Relaxed point defects in Mn5Al (Cmmm)

Each is one defect in a periodic cell, named by the atoms that it adds and removes. Nearby atoms may have rearranged, and its site needn't be the most stable one. Unless it was free, the lattice is the bulk crystal's, which may come from another functional.

One Al vacancy (Al11Mn60, net moment 24.4 μB), relaxed in r2SCAN:
71
Lattice="0 11.0582 0 5.7992 -5.5291 7.7356 0 -22.1164 -15.4711" pbc="T T T"
Mn 0.003 -14.718 -15.461
Al 0.009 -16.665 -13.537
Mn 0.006 -12.871 -13.537
Mn 1.933 -12.809 -11.654
Mn 1.933 -20.301 -11.62
Mn 1.933 -16.575 -11.617
Mn 0.003 -14.718 -11.613
Mn 0.005 -7.35 -11.609
Mn 3.871 -23.953 -9.676
Mn 3.872 -20.217 -9.665
Mn 1.933 -18.443 -9.678
Al 3.853 -16.657 -9.682
Mn 1.933 -14.67 -9.689
Al 1.933 -11.127 -9.667
Al 0.013 -5.599 -9.682
Mn 3.873 -22.098 -7.732
Mn 3.862 -18.392 -7.739
Mn 1.933 -16.567 -7.747
Mn 5.778 -16.545 -7.741
Mn 3.854 -14.718 -7.745
Mn 1.933 -12.861 -7.739
Mn 1.933 -9.199 -7.727
Mn 0.004 -7.334 -7.739
Mn 0.012 -3.66 -7.745
Al 3.855 -16.654 -5.802
Mn 5.784 -14.714 -5.802
Mn 3.866 -12.903 -5.802
Al 1.933 -11.129 -5.802
Mn 3.877 -9.155 -5.802
Mn 1.933 -7.369 -5.802
Al 0.011 -5.596 -5.802
Mn 1.933 -3.626 -5.802
Mn 0 -1.844 -5.802
Mn 5.778 -16.545 -3.863
Mn 3.854 -14.718 -3.859
Mn 3.873 -11.04 -3.872
Mn 1.933 -9.199 -3.876
Mn 3.862 -7.334 -3.864
Mn 1.933 -5.509 -3.857
Mn 0.012 -3.66 -3.859
Mn 1.933 -1.802 -3.865
Mn 0.004 3.724 -3.864
Mn 5.795 -18.424 -1.94
Mn 5.794 -14.688 -1.929
Mn 3.871 -12.895 -1.927
Mn 3.872 -9.159 -1.939
Mn 1.933 -7.385 -1.925
Al 3.853 -5.599 -1.921
Mn 1.933 -3.612 -1.914
Al 1.933 -0.068 -1.936
Al 0.013 5.459 -1.921
Mn 3.887 -11.016 -0.005
Mn 3.861 -7.35 0.006
Mn 5.793 -5.511 0.004
Mn 3.863 -3.66 0.01
Mn 1.933 1.815 0.017
Mn 0.005 3.708 0.006
Mn 1.933 5.541 0.013
Mn 1.933 -1.75 0.05
Al 3.857 -5.607 1.934
Mn 5.788 -3.626 1.934
Mn 3.86 -1.813 1.934
Mn 3.882 1.873 1.934
Mn 1.933 3.645 1.934
Mn 1.933 7.429 1.934
Mn 5.793 -5.511 3.864
Mn 3.863 -3.66 3.858
Mn 3.887 0.043 3.873
Mn 3.861 3.708 3.862
Mn 5.795 -7.366 5.808
Mn 5.794 -3.63 5.797
